Relaxed surfaces of Ni2V2O7 (P-3)

Miller indices refer to the conventional cell with roughly a = 5.0 Å, c = 10.9 Å. A slab's termination, or an adsorbate's site, needn't be the most stable one. Unless it was free, the lattice is the bulk crystal's, which may come from another functional.

A (0001) slab (4 Ni, 14 O and 4 V atoms), relaxed in r2SCAN+rVV10:
22
Lattice="4.9297 0 0 -2.4649 4.2693 0 0 0 25.6779" pbc="T T F"
O 0 2.846 7.302
V 0 2.846 8.872
O -0.712 1.347 9.53
O 1.654 2.979 9.53
O -0.942 4.212 9.53
Ni 2.465 1.423 10.4
V 0 0 10.801
O 3.359 0.089 11.694
O 0.862 1.315 11.694
O 3.173 2.865 11.694
Ni 0 2.846 12.642
Ni 2.465 1.423 13.036
O -0.708 1.404 13.984
O 1.603 2.954 13.984
O -0.895 4.18 13.984
V 0 0 14.877
Ni 0 2.846 15.278
O 3.407 0.057 16.148
O 0.811 1.29 16.148
O 3.177 2.922 16.148
V 2.465 1.423 16.806
O 2.465 1.423 18.376

A (0001) slab (8 Ni, 28 O and 8 V atoms), relaxed in r2SCAN+rVV10 with the first 24 atoms held:
44
Lattice="4.9297 0 0 -2.4649 4.2693 0 0 0 36.8462" pbc="T T F"
Ni 0 2.846 12.643
Ni 2.465 1.423 13.035
O -0.704 1.409 13.98
O 1.597 2.955 13.98
O -0.893 4.175 13.98
V 0 0 14.864
Ni 0 2.846 15.297
O 3.41 0.08 16.134
O 0.829 1.276 16.134
O 3.155 2.913 16.134
V 2.465 1.423 16.813
O 2.465 1.423 18.398
O 0 2.846 18.448
V 0 2.846 20.033
O -0.691 1.356 20.712
O 1.636 2.993 20.712
O -0.945 4.189 20.712
Ni 2.465 1.423 21.55
V 0 0 21.983
O 3.358 0.094 22.866
O 0.868 1.314 22.866
O 3.169 2.86 22.866
Ni 0 2.846 23.811
Ni 2.465 1.423 24.204
O 0 2.846 7.302
V 0 2.846 8.872
O -0.712 1.347 9.53
O 1.654 2.979 9.53
O -0.942 4.212 9.53
Ni 2.465 1.423 10.4
V 0 0 10.801
O 3.359 0.089 11.694
O 0.862 1.315 11.694
O 3.173 2.865 11.694
O -0.708 1.404 25.152
O 1.603 2.954 25.152
O -0.895 4.18 25.152
V 0 0 26.045
Ni 0 2.846 26.447
O 3.407 0.057 27.316
O 0.811 1.29 27.316
O 3.177 2.922 27.316
V 2.465 1.423 27.974
O 2.465 1.423 29.544
